Relaxed structures from a DFT study of an adlayer of atomic F on Si-terminated NiSi2(111)

They can include metastable forms and reference structures, such as a clean host or a free molecule. Learned potentials proposed many of the starting structures, and made any amorphous part.

A slab (FNi36Si72), relaxed in rev-vdW-DF2 with the first 54 atoms held:
109
Lattice="11.5344 0 0 -5.7672 9.9891 0 0 0 27.5" pbc="T T F"
Si 0 2.22 6
Si 3.845 2.22 6
Si 7.69 2.22 6
Si -1.922 5.55 6
Si 1.922 5.55 6
Si 5.767 5.55 6
Si -3.845 8.879 6
Si 0 8.879 6
Si 3.845 8.879 6
Ni 1.922 1.11 6.785
Ni 5.767 1.11 6.785
Ni 9.612 1.11 6.785
Ni 0 4.44 6.785
Ni 3.845 4.44 6.785
Ni 7.69 4.44 6.785
Ni -1.922 7.769 6.785
Ni 1.922 7.769 6.785
Ni 5.767 7.769 6.785
Si 0 0 7.57
Si 3.845 0 7.57
Si 7.69 0 7.57
Si -1.922 3.33 7.57
Si 1.922 3.33 7.57
Si 5.767 3.33 7.57
Si -3.845 6.659 7.57
Si 0 6.659 7.57
Si 3.845 6.659 7.57
Si 1.922 1.11 9.139
Si 5.767 1.11 9.139
Si 9.612 1.11 9.139
Si 0 4.44 9.139
Si 3.845 4.44 9.139
Si 7.69 4.44 9.139
Si -1.922 7.769 9.139
Si 1.922 7.769 9.139
Si 5.767 7.769 9.139
Ni 0 0 9.924
Ni 3.845 0 9.924
Ni 7.69 0 9.924
Ni -1.922 3.33 9.924
Ni 1.922 3.33 9.924
Ni 5.767 3.33 9.924
Ni -3.845 6.659 9.924
Ni 0 6.659 9.924
Ni 3.845 6.659 9.924
Si 0 2.22 10.709
Si 3.845 2.22 10.709
Si 7.69 2.22 10.709
Si -1.922 5.55 10.709
Si 1.922 5.55 10.709
Si 5.767 5.55 10.709
Si -3.845 8.879 10.709
Si 0 8.879 10.709
Si 3.845 8.879 10.709
Si -1.891 3.311 12.267
Si 1.955 3.313 12.273
Si 5.798 3.311 12.273
Si -3.813 6.642 12.273
Si 0.032 6.641 12.272
Si 3.877 6.641 12.276
Si -5.736 9.97 12.273
Si -1.891 9.971 12.278
Si 1.954 9.97 12.272
Ni 0.031 2.202 13.06
Ni 3.878 2.203 13.062
Ni 7.727 2.202 13.061
Ni -1.888 5.526 13.061
Ni 1.954 5.529 13.063
Ni 5.804 5.528 13.063
Ni -3.813 8.858 13.062
Ni 0.036 8.858 13.061
Ni 3.878 8.862 13.063
Si 1.96 1.088 13.842
Si 5.802 1.087 13.843
Si -1.886 7.751 13.843
Si 9.649 1.09 13.855
Si 0.035 4.418 13.855
Si 3.881 4.42 13.854
Si 7.727 4.418 13.856
Si 1.959 7.748 13.852
Si 5.803 7.748 13.854
Si 0.055 2.188 15.438
Si 7.74 2.187 15.438
Si -1.869 5.523 15.438
Si 1.971 5.514 15.446
Si 5.827 5.515 15.446
Si 3.9 8.855 15.445
Si 3.898 2.197 15.459
Si -3.798 8.845 15.459
Si 0.063 8.843 15.457
Ni 1.975 1.08 16.13
Ni 5.821 1.077 16.131
Ni -1.867 7.74 16.131
Ni 9.665 1.081 16.166
Ni 0.052 4.408 16.166
Ni 3.899 4.415 16.161
Ni 7.746 4.407 16.166
Ni 1.984 7.734 16.159
Ni 5.816 7.734 16.161
Si -1.869 3.299 16.862
Si 1.978 3.286 16.894
Si 5.818 3.284 16.894
Si -3.78 6.639 16.894
Si 0.043 6.638 16.893
Si 3.899 6.628 16.866
Si -5.701 9.963 16.894
Si -1.868 9.958 16.933
Si 1.963 9.963 16.893
F -1.882 9.966 18.557

A slab (F3Ni36Si72), relaxed in rev-vdW-DF2 with the first 54 atoms held:
111
Lattice="11.5344 0 0 -5.7672 9.9891 0 0 0 27.5" pbc="T T F"
Si 0 2.22 6
Si 3.845 2.22 6
Si 7.69 2.22 6
Si -1.922 5.55 6
Si 1.922 5.55 6
Si 5.767 5.55 6
Si -3.845 8.879 6
Si 0 8.879 6
Si 3.845 8.879 6
Ni 1.922 1.11 6.785
Ni 5.767 1.11 6.785
Ni 9.612 1.11 6.785
Ni 0 4.44 6.785
Ni 3.845 4.44 6.785
Ni 7.69 4.44 6.785
Ni -1.922 7.769 6.785
Ni 1.922 7.769 6.785
Ni 5.767 7.769 6.785
Si 0 0 7.57
Si 3.845 0 7.57
Si 7.69 0 7.57
Si -1.922 3.33 7.57
Si 1.922 3.33 7.57
Si 5.767 3.33 7.57
Si -3.845 6.659 7.57
Si 0 6.659 7.57
Si 3.845 6.659 7.57
Si 1.922 1.11 9.139
Si 5.767 1.11 9.139
Si 9.612 1.11 9.139
Si 0 4.44 9.139
Si 3.845 4.44 9.139
Si 7.69 4.44 9.139
Si -1.922 7.769 9.139
Si 1.922 7.769 9.139
Si 5.767 7.769 9.139
Ni 0 0 9.924
Ni 3.845 0 9.924
Ni 7.69 0 9.924
Ni -1.922 3.33 9.924
Ni 1.922 3.33 9.924
Ni 5.767 3.33 9.924
Ni -3.845 6.659 9.924
Ni 0 6.659 9.924
Ni 3.845 6.659 9.924
Si 0 2.22 10.709
Si 3.845 2.22 10.709
Si 7.69 2.22 10.709
Si -1.922 5.55 10.709
Si 1.922 5.55 10.709
Si 5.767 5.55 10.709
Si -3.845 8.879 10.709
Si 0 8.879 10.709
Si 3.845 8.879 10.709
Si -1.892 3.312 12.277
Si 1.952 3.312 12.277
Si 5.797 3.312 12.281
Si -3.815 6.641 12.277
Si 0.03 6.641 12.281
Si 3.875 6.642 12.277
Si -5.737 9.971 12.281
Si -1.892 9.971 12.277
Si 1.952 9.971 12.277
Ni 0.032 2.202 13.051
Ni 3.876 2.2 13.051
Ni 7.723 2.2 13.052
Ni -1.892 5.53 13.051
Ni 1.956 5.529 13.052
Ni 5.799 5.532 13.051
Ni -3.812 8.859 13.052
Ni 0.032 8.861 13.051
Ni 3.876 8.859 13.051
Si 1.953 1.088 13.861
Si 5.801 1.093 13.861
Si 9.648 1.089 13.86
Si 0.033 4.423 13.86
Si 3.881 4.418 13.86
Si 7.72 4.418 13.861
Si -1.887 7.748 13.861
Si 1.953 7.748 13.861
Si 5.801 7.752 13.86
Si 0.052 2.192 15.46
Si 3.894 2.187 15.46
Si 7.745 2.187 15.461
Si -1.873 5.517 15.461
Si 1.978 5.517 15.46
Si 5.819 5.522 15.461
Si -3.79 8.846 15.461
Si 3.894 8.846 15.461
Si 0.052 8.851 15.461
Ni 1.973 1.078 16.142
Ni 5.82 1.081 16.142
Ni 9.665 1.078 16.142
Ni 0.052 4.411 16.142
Ni 3.898 4.408 16.142
Ni 7.74 4.407 16.142
Ni -1.87 7.738 16.143
Ni 1.973 7.737 16.142
Ni 5.82 7.74 16.142
Si -1.872 3.3 16.918
Si 1.972 3.3 16.918
Si -3.795 6.629 16.918
Si 3.895 6.63 16.917
Si -1.872 9.96 16.918
Si 1.972 9.959 16.918
Si 5.818 3.299 16.968
Si 0.051 6.629 16.968
Si -5.716 9.959 16.968
F 5.812 3.301 18.588
F 0.046 6.63 18.589
F -5.719 9.961 18.588

A slab (F3Ni36Si72), relaxed in rev-vdW-DF2 with the first 54 atoms held:
111
Lattice="11.5344 0 0 -5.7672 9.9891 0 0 0 27.5" pbc="T T F"
Si 0 2.22 6
Si 3.845 2.22 6
Si 7.69 2.22 6
Si -1.922 5.55 6
Si 1.922 5.55 6
Si 5.767 5.55 6
Si -3.845 8.879 6
Si 0 8.879 6
Si 3.845 8.879 6
Ni 1.922 1.11 6.785
Ni 5.767 1.11 6.785
Ni 9.612 1.11 6.785
Ni 0 4.44 6.785
Ni 3.845 4.44 6.785
Ni 7.69 4.44 6.785
Ni -1.922 7.769 6.785
Ni 1.922 7.769 6.785
Ni 5.767 7.769 6.785
Si 0 0 7.57
Si 3.845 0 7.57
Si 7.69 0 7.57
Si -1.922 3.33 7.57
Si 1.922 3.33 7.57
Si 5.767 3.33 7.57
Si -3.845 6.659 7.57
Si 0 6.659 7.57
Si 3.845 6.659 7.57
Si 1.922 1.11 9.139
Si 5.767 1.11 9.139
Si 9.612 1.11 9.139
Si 0 4.44 9.139
Si 3.845 4.44 9.139
Si 7.69 4.44 9.139
Si -1.922 7.769 9.139
Si 1.922 7.769 9.139
Si 5.767 7.769 9.139
Ni 0 0 9.924
Ni 3.845 0 9.924
Ni 7.69 0 9.924
Ni -1.922 3.33 9.924
Ni 1.922 3.33 9.924
Ni 5.767 3.33 9.924
Ni -3.845 6.659 9.924
Ni 0 6.659 9.924
Ni 3.845 6.659 9.924
Si 0 2.22 10.709
Si 3.845 2.22 10.709
Si 7.69 2.22 10.709
Si -1.922 5.55 10.709
Si 1.922 5.55 10.709
Si 5.767 5.55 10.709
Si -3.845 8.879 10.709
Si 0 8.879 10.709
Si 3.845 8.879 10.709
Si -1.891 3.31 12.27
Si 1.956 3.311 12.278
Si 5.799 3.311 12.287
Si -3.813 6.64 12.278
Si 0.032 6.642 12.277
Si 3.877 6.641 12.279
Si -5.736 9.97 12.274
Si -1.889 9.971 12.284
Si 1.955 9.971 12.278
Ni -1.888 5.525 13.049
Ni 0.032 2.2 13.053
Ni 3.875 2.199 13.055
Ni 7.732 2.199 13.052
Ni 1.953 5.529 13.052
Ni 5.802 5.534 13.054
Ni -3.813 8.86 13.053
Ni 0.037 8.857 13.051
Ni 3.881 8.862 13.056
Si 5.803 1.091 13.847
Si -1.883 7.748 13.849
Si 1.959 1.088 13.855
Si 9.649 1.091 13.867
Si 0.035 4.422 13.858
Si 3.883 4.42 13.852
Si 7.724 4.418 13.856
Si 1.956 7.746 13.855
Si 5.803 7.75 13.865
Si 0.056 2.193 15.438
Si 3.9 8.85 15.445
Si 3.904 2.185 15.488
Si 7.756 2.18 15.458
Si -1.873 5.516 15.451
Si 1.976 5.516 15.458
Si 5.827 5.52 15.465
Si -3.79 8.843 15.46
Si 0.061 8.843 15.48
Ni 1.975 1.078 16.142
Ni 5.833 1.077 16.114
Ni 0.053 4.408 16.148
Ni 3.901 4.41 16.133
Ni 7.742 4.402 16.142
Ni -1.87 7.735 16.118
Ni 1.988 7.736 16.14
Ni 9.679 1.075 16.174
Ni 5.821 7.737 16.168
Si -1.874 3.313 16.899
Si 1.981 3.303 16.906
Si -3.765 6.627 16.916
Si 3.891 6.619 16.897
Si -5.7 9.961 16.883
Si 1.95 9.962 16.919
Si 5.821 3.289 16.967
Si 0.048 6.636 16.968
Si -1.854 9.955 16.968
F 5.792 3.311 18.586
F 0.073 6.644 18.587
F -1.875 9.984 18.586

A slab (F3Ni36Si72), relaxed in rev-vdW-DF2 with the first 54 atoms held:
111
Lattice="11.5344 0 0 -5.7672 9.9891 0 0 0 27.5" pbc="T T F"
Si 0 2.22 6
Si 3.845 2.22 6
Si 7.69 2.22 6
Si -1.922 5.55 6
Si 1.922 5.55 6
Si 5.767 5.55 6
Si -3.845 8.879 6
Si 0 8.879 6
Si 3.845 8.879 6
Ni 1.922 1.11 6.785
Ni 5.767 1.11 6.785
Ni 9.612 1.11 6.785
Ni 0 4.44 6.785
Ni 3.845 4.44 6.785
Ni 7.69 4.44 6.785
Ni -1.922 7.769 6.785
Ni 1.922 7.769 6.785
Ni 5.767 7.769 6.785
Si 0 0 7.57
Si 3.845 0 7.57
Si 7.69 0 7.57
Si -1.922 3.33 7.57
Si 1.922 3.33 7.57
Si 5.767 3.33 7.57
Si -3.845 6.659 7.57
Si 0 6.659 7.57
Si 3.845 6.659 7.57
Si 1.922 1.11 9.139
Si 5.767 1.11 9.139
Si 9.612 1.11 9.139
Si 0 4.44 9.139
Si 3.845 4.44 9.139
Si 7.69 4.44 9.139
Si -1.922 7.769 9.139
Si 1.922 7.769 9.139
Si 5.767 7.769 9.139
Ni 0 0 9.924
Ni 3.845 0 9.924
Ni 7.69 0 9.924
Ni -1.922 3.33 9.924
Ni 1.922 3.33 9.924
Ni 5.767 3.33 9.924
Ni -3.845 6.659 9.924
Ni 0 6.659 9.924
Ni 3.845 6.659 9.924
Si 0 2.22 10.709
Si 3.845 2.22 10.709
Si 7.69 2.22 10.709
Si -1.922 5.55 10.709
Si 1.922 5.55 10.709
Si 5.767 5.55 10.709
Si -3.845 8.879 10.709
Si 0 8.879 10.709
Si 3.845 8.879 10.709
Si -1.891 3.309 12.271
Si 1.956 3.31 12.284
Si 5.798 3.31 12.284
Si -3.813 6.641 12.272
Si 0.033 6.642 12.271
Si 3.877 6.641 12.281
Si -5.736 9.97 12.281
Si -1.89 9.972 12.284
Si 1.954 9.97 12.28
Ni 0.031 2.203 13.052
Ni 3.879 2.2 13.056
Ni 7.728 2.204 13.053
Ni -1.887 5.529 13.053
Ni 1.952 5.531 13.052
Ni 5.808 5.531 13.053
Ni -3.809 8.853 13.053
Ni 0.032 8.854 13.053
Ni 3.879 8.859 13.057
Si 1.958 1.088 13.843
Si 5.804 1.088 13.844
Si 3.881 4.42 13.843
Si 9.648 1.089 13.861
Si 0.038 4.418 13.855
Si 7.726 4.418 13.858
Si -1.886 7.748 13.858
Si 1.958 7.748 13.86
Si 5.803 7.748 13.863
Si -1.867 5.517 15.433
Si 0.052 2.186 15.458
Si 3.904 2.186 15.517
Si 7.754 2.184 15.456
Si 1.978 5.521 15.458
Si 5.825 5.521 15.459
Si -3.791 8.843 15.459
Si 0.063 8.842 15.456
Si 3.904 8.845 15.451
Ni 1.972 1.073 16.112
Ni 5.834 1.071 16.113
Ni 0.054 4.408 16.147
Ni 3.902 4.415 16.112
Ni 9.67 1.07 16.165
Ni 7.749 4.406 16.15
Ni -1.864 7.734 16.15
Ni 1.986 7.739 16.165
Ni 5.822 7.738 16.166
Si -1.867 3.302 16.892
Si -3.785 6.625 16.894
Si 0.052 6.625 16.892
Si 3.9 6.601 16.907
Si -5.689 9.971 16.907
Si 1.956 9.97 16.904
Si 1.986 3.293 16.964
Si 5.817 3.292 16.964
Si -1.864 9.965 16.964
F 1.988 3.292 18.583
F 5.799 3.292 18.583
F -1.873 9.981 18.583

A slab (F6Ni36Si72), relaxed in rev-vdW-DF2 with the first 54 atoms held:
114
Lattice="11.5344 0 0 -5.7672 9.9891 0 0 0 27.5" pbc="T T F"
Si 0 2.22 6
Si 3.845 2.22 6
Si 7.69 2.22 6
Si -1.922 5.55 6
Si 1.922 5.55 6
Si 5.767 5.55 6
Si -3.845 8.879 6
Si 0 8.879 6
Si 3.845 8.879 6
Ni 1.922 1.11 6.785
Ni 5.767 1.11 6.785
Ni 9.612 1.11 6.785
Ni 0 4.44 6.785
Ni 3.845 4.44 6.785
Ni 7.69 4.44 6.785
Ni -1.922 7.769 6.785
Ni 1.922 7.769 6.785
Ni 5.767 7.769 6.785
Si 0 0 7.57
Si 3.845 0 7.57
Si 7.69 0 7.57
Si -1.922 3.33 7.57
Si 1.922 3.33 7.57
Si 5.767 3.33 7.57
Si -3.845 6.659 7.57
Si 0 6.659 7.57
Si 3.845 6.659 7.57
Si 1.922 1.11 9.139
Si 5.767 1.11 9.139
Si 9.612 1.11 9.139
Si 0 4.44 9.139
Si 3.845 4.44 9.139
Si 7.69 4.44 9.139
Si -1.922 7.769 9.139
Si 1.922 7.769 9.139
Si 5.767 7.769 9.139
Ni 0 0 9.924
Ni 3.845 0 9.924
Ni 7.69 0 9.924
Ni -1.922 3.33 9.924
Ni 1.922 3.33 9.924
Ni 5.767 3.33 9.924
Ni -3.845 6.659 9.924
Ni 0 6.659 9.924
Ni 3.845 6.659 9.924
Si 0 2.22 10.709
Si 3.845 2.22 10.709
Si 7.69 2.22 10.709
Si -1.922 5.55 10.709
Si 1.922 5.55 10.709
Si 5.767 5.55 10.709
Si -3.845 8.879 10.709
Si 0 8.879 10.709
Si 3.845 8.879 10.709
Si -1.896 3.314 12.292
Si 1.949 3.314 12.288
Si 5.794 3.315 12.291
Si -3.818 6.644 12.288
Si 0.027 6.644 12.291
Si 3.871 6.644 12.291
Si -5.741 9.974 12.291
Si -1.896 9.973 12.291
Si 1.949 9.974 12.288
Ni 0.029 2.205 13.038
Ni 3.872 2.204 13.037
Ni 7.717 2.202 13.038
Ni -1.895 5.534 13.037
Ni 1.95 5.531 13.038
Ni 5.796 5.535 13.038
Ni -3.818 8.861 13.038
Ni 0.029 8.865 13.038
Ni 3.872 8.864 13.038
Si 1.95 1.089 13.865
Si 5.791 1.096 13.866
Si 9.644 1.096 13.865
Si 0.024 4.426 13.865
Si 3.876 4.426 13.865
Si 7.717 4.419 13.865
Si 1.95 7.749 13.865
Si -1.891 7.756 13.865
Si 5.791 7.755 13.865
Si 0.05 2.191 15.489
Si 3.894 2.191 15.49
Si 7.739 2.191 15.489
Si -1.872 5.521 15.491
Si 1.973 5.52 15.489
Si 5.818 5.52 15.488
Si -3.795 8.85 15.488
Si 0.05 8.85 15.489
Si 3.894 8.851 15.491
Ni 1.972 1.081 16.128
Ni 5.818 1.08 16.127
Ni 9.661 1.081 16.128
Ni 0.052 4.41 16.126
Ni 3.896 4.41 16.128
Ni 7.74 4.411 16.128
Ni -1.872 7.74 16.128
Ni 1.973 7.741 16.128
Ni 5.818 7.74 16.126
Si -1.876 3.303 17.008
Si 1.968 3.303 16.955
Si 5.814 3.303 17.008
Si -3.799 6.633 16.955
Si 0.047 6.632 17.008
Si 3.892 6.632 17.008
Si -5.72 9.962 17.008
Si -1.876 9.962 17.008
Si 1.968 9.963 16.955
F -1.871 3.302 18.622
F 5.817 3.3 18.622
F 0.05 6.629 18.622
F 3.895 6.631 18.622
F -5.719 9.959 18.622
F -1.872 9.96 18.622

A slab (F6Ni36Si72), relaxed in rev-vdW-DF2 with the first 54 atoms held:
114
Lattice="11.5344 0 0 -5.7672 9.9891 0 0 0 27.5" pbc="T T F"
Si 0 2.22 6
Si 3.845 2.22 6
Si 7.69 2.22 6
Si -1.922 5.55 6
Si 1.922 5.55 6
Si 5.767 5.55 6
Si -3.845 8.879 6
Si 0 8.879 6
Si 3.845 8.879 6
Ni 1.922 1.11 6.785
Ni 5.767 1.11 6.785
Ni 9.612 1.11 6.785
Ni 0 4.44 6.785
Ni 3.845 4.44 6.785
Ni 7.69 4.44 6.785
Ni -1.922 7.769 6.785
Ni 1.922 7.769 6.785
Ni 5.767 7.769 6.785
Si 0 0 7.57
Si 3.845 0 7.57
Si 7.69 0 7.57
Si -1.922 3.33 7.57
Si 1.922 3.33 7.57
Si 5.767 3.33 7.57
Si -3.845 6.659 7.57
Si 0 6.659 7.57
Si 3.845 6.659 7.57
Si 1.922 1.11 9.139
Si 5.767 1.11 9.139
Si 9.612 1.11 9.139
Si 0 4.44 9.139
Si 3.845 4.44 9.139
Si 7.69 4.44 9.139
Si -1.922 7.769 9.139
Si 1.922 7.769 9.139
Si 5.767 7.769 9.139
Ni 0 0 9.924
Ni 3.845 0 9.924
Ni 7.69 0 9.924
Ni -1.922 3.33 9.924
Ni 1.922 3.33 9.924
Ni 5.767 3.33 9.924
Ni -3.845 6.659 9.924
Ni 0 6.659 9.924
Ni 3.845 6.659 9.924
Si 0 2.22 10.709
Si 3.845 2.22 10.709
Si 7.69 2.22 10.709
Si -1.922 5.55 10.709
Si 1.922 5.55 10.709
Si 5.767 5.55 10.709
Si -3.845 8.879 10.709
Si 0 8.879 10.709
Si 3.845 8.879 10.709
Si -1.893 3.312 12.282
Si 1.949 3.309 12.293
Si 5.794 3.314 12.302
Si -3.816 6.642 12.282
Si 0.027 6.639 12.293
Si 3.872 6.644 12.302
Si -5.738 9.972 12.282
Si -1.896 9.969 12.293
Si 1.949 9.973 12.302
Ni 0.029 2.2 13.04
Ni 3.867 2.195 13.032
Ni 7.727 2.209 13.04
Ni -1.894 5.529 13.04
Ni 1.944 5.525 13.032
Ni 5.804 5.538 13.04
Ni -3.816 8.859 13.04
Ni 0.022 8.855 13.032
Ni 3.882 8.868 13.04
Si 5.799 1.093 13.832
Si 3.876 4.423 13.832
Si 1.954 7.753 13.832
Si 1.95 1.09 13.862
Si 9.641 1.093 13.869
Si 0.028 4.419 13.862
Si 7.719 4.422 13.869
Si -1.895 7.749 13.862
Si 5.797 7.752 13.869
Si 0.046 2.185 15.458
Si 3.891 2.184 15.527
Si 7.741 2.19 15.489
Si -1.876 5.515 15.458
Si 1.968 5.514 15.527
Si 5.818 5.519 15.489
Si -3.798 8.845 15.458
Si 0.046 8.844 15.527
Si 3.896 8.849 15.489
Ni 1.964 1.071 16.13
Ni 5.821 1.079 16.076
Ni 0.042 4.401 16.13
Ni 3.898 4.409 16.076
Ni -1.881 7.73 16.13
Ni 1.976 7.739 16.076
Ni 9.662 1.079 16.151
Ni 7.74 4.409 16.151
Ni 5.817 7.738 16.151
Si -1.869 3.304 16.931
Si -3.792 6.634 16.931
Si -5.714 9.963 16.931
Si 1.986 3.305 16.996
Si 5.8 3.291 16.988
Si 0.063 6.635 16.996
Si 3.877 6.62 16.988
Si -1.859 9.965 16.996
Si 1.955 9.95 16.988
F 2.001 3.314 18.609
F 5.803 3.29 18.602
F 0.079 6.644 18.609
F 3.88 6.619 18.602
F 1.958 9.949 18.602
F -1.844 9.973 18.609

A slab (F6Ni36Si72), relaxed in rev-vdW-DF2 with the first 54 atoms held:
114
Lattice="11.5344 0 0 -5.7672 9.9891 0 0 0 27.5" pbc="T T F"
Si 0 2.22 6
Si 3.845 2.22 6
Si 7.69 2.22 6
Si -1.922 5.55 6
Si 1.922 5.55 6
Si 5.767 5.55 6
Si -3.845 8.879 6
Si 0 8.879 6
Si 3.845 8.879 6
Ni 1.922 1.11 6.785
Ni 5.767 1.11 6.785
Ni 9.612 1.11 6.785
Ni 0 4.44 6.785
Ni 3.845 4.44 6.785
Ni 7.69 4.44 6.785
Ni -1.922 7.769 6.785
Ni 1.922 7.769 6.785
Ni 5.767 7.769 6.785
Si 0 0 7.57
Si 3.845 0 7.57
Si 7.69 0 7.57
Si -1.922 3.33 7.57
Si 1.922 3.33 7.57
Si 5.767 3.33 7.57
Si -3.845 6.659 7.57
Si 0 6.659 7.57
Si 3.845 6.659 7.57
Si 1.922 1.11 9.139
Si 5.767 1.11 9.139
Si 9.612 1.11 9.139
Si 0 4.44 9.139
Si 3.845 4.44 9.139
Si 7.69 4.44 9.139
Si -1.922 7.769 9.139
Si 1.922 7.769 9.139
Si 5.767 7.769 9.139
Ni 0 0 9.924
Ni 3.845 0 9.924
Ni 7.69 0 9.924
Ni -1.922 3.33 9.924
Ni 1.922 3.33 9.924
Ni 5.767 3.33 9.924
Ni -3.845 6.659 9.924
Ni 0 6.659 9.924
Ni 3.845 6.659 9.924
Si 0 2.22 10.709
Si 3.845 2.22 10.709
Si 7.69 2.22 10.709
Si -1.922 5.55 10.709
Si 1.922 5.55 10.709
Si 5.767 5.55 10.709
Si -3.845 8.879 10.709
Si 0 8.879 10.709
Si 3.845 8.879 10.709
Si -1.898 3.314 12.28
Si 1.949 3.312 12.302
Si 5.794 3.315 12.296
Si -3.817 6.642 12.281
Si 0.024 6.643 12.29
Si 3.872 6.644 12.301
Si -5.74 9.971 12.293
Si -1.898 9.971 12.294
Si 1.947 9.975 12.287
Ni 0.022 2.205 13.034
Ni 3.874 2.198 13.036
Ni 7.72 2.207 13.043
Ni -1.899 5.531 13.04
Ni 1.944 5.533 13.036
Ni 5.805 5.536 13.038
Ni -3.815 8.853 13.035
Ni 0.024 8.862 13.037
Ni 3.873 8.867 13.04
Si 1.944 1.089 13.843
Si 3.874 4.428 13.834
Si 5.797 1.092 13.86
Si 9.641 1.093 13.871
Si 0.025 4.424 13.862
Si 7.718 4.42 13.876
Si -1.891 7.752 13.869
Si 1.948 7.753 13.856
Si 5.792 7.757 13.865
Si 0.048 2.186 15.487
Si 3.895 2.187 15.537
Si 7.742 2.189 15.463
Si -1.883 5.519 15.459
Si 1.967 5.523 15.53
Si 5.82 5.519 15.489
Si -3.795 8.846 15.483
Si 0.043 8.85 15.486
Si 3.897 8.854 15.492
Ni 1.969 1.074 16.089
Ni 5.825 1.08 16.124
Ni 0.038 4.409 16.125
Ni 3.895 4.415 16.077
Ni -1.874 7.732 16.137
Ni 1.972 7.749 16.117
Ni 5.819 7.737 16.129
Ni 9.661 1.083 16.151
Ni 7.738 4.405 16.159
Si -1.867 3.308 16.94
Si -3.801 6.646 16.95
Si 1.957 9.954 16.946
Si 1.976 3.295 16.99
Si 5.798 3.307 16.995
Si 0.049 6.634 17.007
Si 3.892 6.625 16.996
Si -5.707 9.96 17.006
Si -1.885 9.962 17.003
F 1.986 3.314 18.602
F 5.783 3.306 18.609
F 0.085 6.63 18.621
F 3.865 6.616 18.608
F -5.733 9.969 18.62
F -1.867 9.979 18.616

A slab (F9Ni36Si72), relaxed in rev-vdW-DF2 with the first 54 atoms held:
117
Lattice="11.5344 0 0 -5.7672 9.9891 0 0 0 27.5" pbc="T T F"
Si 0 2.22 6
Si 3.845 2.22 6
Si 7.69 2.22 6
Si -1.922 5.55 6
Si 1.922 5.55 6
Si 5.767 5.55 6
Si -3.845 8.879 6
Si 0 8.879 6
Si 3.845 8.879 6
Ni 1.922 1.11 6.785
Ni 5.767 1.11 6.785
Ni 9.612 1.11 6.785
Ni 0 4.44 6.785
Ni 3.845 4.44 6.785
Ni 7.69 4.44 6.785
Ni -1.922 7.769 6.785
Ni 1.922 7.769 6.785
Ni 5.767 7.769 6.785
Si 0 0 7.57
Si 3.845 0 7.57
Si 7.69 0 7.57
Si -1.922 3.33 7.57
Si 1.922 3.33 7.57
Si 5.767 3.33 7.57
Si -3.845 6.659 7.57
Si 0 6.659 7.57
Si 3.845 6.659 7.57
Si 1.922 1.11 9.139
Si 5.767 1.11 9.139
Si 9.612 1.11 9.139
Si 0 4.44 9.139
Si 3.845 4.44 9.139
Si 7.69 4.44 9.139
Si -1.922 7.769 9.139
Si 1.922 7.769 9.139
Si 5.767 7.769 9.139
Ni 0 0 9.924
Ni 3.845 0 9.924
Ni 7.69 0 9.924
Ni -1.922 3.33 9.924
Ni 1.922 3.33 9.924
Ni 5.767 3.33 9.924
Ni -3.845 6.659 9.924
Ni 0 6.659 9.924
Ni 3.845 6.659 9.924
Si 0 2.22 10.709
Si 3.845 2.22 10.709
Si 7.69 2.22 10.709
Si -1.922 5.55 10.709
Si 1.922 5.55 10.709
Si 5.767 5.55 10.709
Si -3.845 8.879 10.709
Si 0 8.879 10.709
Si 3.845 8.879 10.709
Si -1.896 3.314 12.306
Si 1.948 3.314 12.306
Si 5.793 3.314 12.306
Si -3.819 6.644 12.306
Si 0.026 6.644 12.306
Si 3.871 6.644 12.306
Si -5.741 9.974 12.306
Si -1.896 9.974 12.306
Si 1.948 9.974 12.306
Ni 0.027 2.204 13.024
Ni 3.872 2.204 13.024
Ni 7.716 2.204 13.024
Ni -1.895 5.534 13.024
Ni 1.949 5.534 13.024
Ni 5.794 5.534 13.024
Ni -3.818 8.864 13.024
Ni 0.027 8.864 13.024
Ni 3.872 8.864 13.024
Si 1.948 1.095 13.836
Si 5.793 1.095 13.836
Si 9.638 1.095 13.836
Si 0.025 4.425 13.836
Si 3.87 4.425 13.836
Si 7.715 4.425 13.836
Si -1.897 7.754 13.836
Si 1.948 7.754 13.836
Si 5.793 7.754 13.836
Si 0.049 2.191 15.531
Si 3.894 2.191 15.531
Si 7.739 2.191 15.531
Si -1.873 5.521 15.531
Si 1.971 5.52 15.531
Si 5.817 5.521 15.531
Si 3.894 8.85 15.531
Si -3.796 8.851 15.531
Si 0.049 8.85 15.531
Ni 1.973 1.081 16.081
Ni 5.818 1.08 16.082
Ni 9.662 1.08 16.082
Ni 0.05 4.41 16.082
Ni 3.895 4.41 16.082
Ni 7.74 4.41 16.082
Ni -1.872 7.74 16.082
Ni 1.973 7.739 16.082
Ni 5.818 7.74 16.082
Si -1.873 3.301 16.998
Si 1.972 3.301 16.998
Si 5.817 3.301 16.998
Si -3.796 6.631 16.998
Si 0.049 6.63 16.998
Si 3.894 6.631 16.998
Si -5.718 9.96 16.998
Si -1.873 9.96 16.998
Si 1.972 9.96 16.998
F -1.871 3.299 18.606
F 1.974 3.301 18.606
F 5.819 3.3 18.606
F -3.794 6.63 18.606
F 0.051 6.629 18.606
F 3.896 6.63 18.606
F -5.716 9.959 18.606
F -1.871 9.959 18.606
F 1.974 9.959 18.606
